Relaxed crystal structures

Zr2Mo3Al (P63/mmc), relaxed in r2SCAN:
{"group": "P6_3/mmc", "cell": {"a": 5.245, "c": 9.012}, "sites": [["Zr", "4f", "1/3", "2/3", 0.0646], ["Al", "2a", 0, 0, 0], ["Mo", "6h", 0.8298, 0.6596, 0.25]]}

Zr5AlSi2N (Cmcm), relaxed in r2SCAN:
{"group": "Cmcm", "cell": {"a": 13.833, "b": 8.03, "c": 5.658}, "sites": [["Zr", "8e", 0.3284, 0, 0], ["Zr", "4c", 0, 0.2257, 0.25], ["Zr", "8g", 0.1167, 0.8861, 0.25], ["Al", "4c", 0, 0.5917, 0.25], ["Si", "8g", 0.2989, 0.7024, 0.25], ["N", "4a", 0, 0, 0]]}

Zr5AlSi2N (C2/c), relaxed in r2SCAN:
{"group": "C2/c", "cell": {"a": 13.826, "b": 7.99, "c": 5.685, "beta": 89.76}, "sites": [["Zr", "8f", 0.3268, 0.0185, 0.0007], ["Zr", "4e", 0, 0.2267, 0.25], ["Zr", "8f", 0.1161, 0.8871, 0.2483], ["Al", "4e", 0, 0.5897, 0.25], ["Si", "8f", 0.2975, 0.7044, 0.2117], ["N", "4a", 0, 0, 0]]}

Zr5AlGe2N (Cmcm), relaxed in r2SCAN:
{"group": "Cmcm", "cell": {"a": 13.923, "b": 8.077, "c": 5.69}, "sites": [["Zr", "4c", 0, 0.2276, 0.25], ["Zr", "8e", 0.3309, 0, 0], ["Zr", "8g", 0.1148, 0.8861, 0.25], ["Al", "4c", 0, 0.5923, 0.25], ["Ge", "8g", 0.2008, 0.2013, 0.25], ["N", "4a", 0, 0, 0]]}

Zr5Al2AsN (C2/c), relaxed in r2SCAN:
{"group": "C2/c", "cell": {"a": 14.106, "b": 8.061, "c": 5.68, "beta": 90.06}, "sites": [["Zr", "8f", 0.3369, 0.0094, -0.0007], ["Zr", "4e", 0, 0.2262, 0.25], ["Zr", "8f", 0.1137, 0.8859, 0.2508], ["As", "4e", 0, 0.6017, 0.25], ["Al", "8f", 0.2956, 0.7025, 0.2308], ["N", "4a", 0, 0, 0]]}

Zr3Ti2AlSi2N (Cmcm), relaxed in r2SCAN:
{"group": "Cmcm", "cell": {"a": 13.556, "b": 7.87, "c": 5.409}, "sites": [["Zr", "4c", 0, 0.2287, 0.25], ["Zr", "8g", 0.1193, 0.8843, 0.25], ["Ti", "8e", 0.3276, 0, 0], ["Al", "4c", 0, 0.5849, 0.25], ["Si", "8g", 0.2042, 0.2062, 0.25], ["N", "4a", 0, 0, 0]]}

Zr4TiAlSi2N (C2/m), relaxed in r2SCAN:
{"group": "C2/m", "cell": {"a": 7.944, "b": 13.696, "c": 5.536, "beta": 90.07}, "sites": [["Zr", "4g", 0, 0.3256, 0], ["Ti", "4h", 0, 0.3294, 0.5], ["Zr", "4i", 0.2271, 0, 0.2499], ["Zr", "8j", 0.8854, 0.1178, 0.2506], ["Al", "4i", 0.5874, 0, 0.2566], ["Si", "8j", 0.7055, 0.2964, 0.2765], ["N", "2a", 0, 0, 0], ["N", "2c", 0, 0, 0.5]]}

ScZr4AlSi2N (C2/m), relaxed in PBEsol:
{"group": "C2/m", "cell": {"a": 7.977, "b": 13.65, "c": 5.609, "beta": 89.88}, "sites": [["Zr", "4g", 0, 0.3369, 0], ["Sc", "4h", 0, 0.3222, 0.5], ["Zr", "4i", 0.2237, 0, 0.2468], ["Zr", "8j", 0.8879, 0.1167, 0.2486], ["Al", "4i", 0.5932, 0, 0.2755], ["Si", "8j", 0.7033, 0.2981, 0.2377], ["N", "2a", 0, 0, 0], ["N", "2c", 0, 0, 0.5]]}

Hf2Zr3AlSi2N (C2/c), relaxed in r2SCAN:
{"group": "C2/c", "cell": {"a": 13.7, "b": 7.941, "c": 5.668, "beta": 89.59}, "sites": [["Zr", "8f", 0.3265, 0.0209, 0.0011], ["Zr", "4e", 0, 0.2303, 0.25], ["Hf", "8f", 0.1156, 0.8886, 0.2463], ["Al", "4e", 0, 0.5929, 0.25], ["Si", "8f", 0.2971, 0.7044, 0.2066], ["N", "4a", 0, 0, 0]]}

Zr5Al2SiN (C2/m), relaxed in PBEsol:
{"group": "C2/m", "cell": {"a": 7.978, "b": 14.006, "c": 5.635, "beta": 90.23}, "sites": [["Zr", "4g", 0, 0.3467, 0], ["Zr", "4h", 0, 0.3316, 0.5], ["Zr", "4i", 0.2305, 0, 0.249], ["Zr", "8j", 0.8842, 0.1104, 0.2516], ["Si", "4i", 0.5967, 0, 0.2791], ["Al", "8j", 0.6998, 0.2962, 0.2354], ["N", "2a", 0, 0, 0], ["N", "2c", 0, 0, 0.5]]}

Zr5Al2SiN (C2/m), relaxed in r2SCAN:
{"group": "C2/m", "cell": {"a": 8.033, "b": 14.081, "c": 5.712, "beta": 90.26}, "sites": [["Zr", "4g", 0, 0.3486, 0], ["Zr", "4h", 0, 0.3296, 0.5], ["Zr", "4i", 0.2299, 0, 0.2501], ["Zr", "8j", 0.8839, 0.1109, 0.2512], ["Si", "4i", 0.5962, 0, 0.2856], ["Al", "8j", 0.7003, 0.2959, 0.2309], ["N", "2a", 0, 0, 0], ["N", "2c", 0, 0, 0.5]]}

Zr5Al2SiN (Cc), relaxed in r2SCAN:
{"group": "Cc", "cell": {"a": 13.974, "b": 8.098, "c": 5.704, "beta": 89.9}, "sites": [["Zr", "4a", 0.331, 0.0111, 0], ["Zr", "4a", 0.6705, 0.9883, -0.0005], ["Zr", "4a", -0.0037, 0.2243, 0.2493], ["Zr", "4a", 0.1124, 0.8861, 0.2514], ["Zr", "4a", 0.8841, 0.8892, 0.2497], ["Al", "4a", -0.0003, 0.594, 0.2494], ["Si", "4a", 0.2966, 0.7043, 0.2279], ["Al", "4a", 0.6995, 0.7017, 0.2725], ["N", "4a", -0.0023, -0.0003, -0.0001]]}

Zr5Al2SiN (I4/mcm), relaxed in r2SCAN:
{"group": "I4/mcm", "cell": {"a": 7.288, "c": 12.791}, "sites": [["Zr", "4c", 0, 0, 0], ["Zr", "16l", 0.1603, 0.6603, 0.1526], ["Si", "4a", 0, 0, 0.25], ["Al", "8h", 0.3711, 0.8711, 0], ["N", "4b", 0, 0.5, 0.25]]}
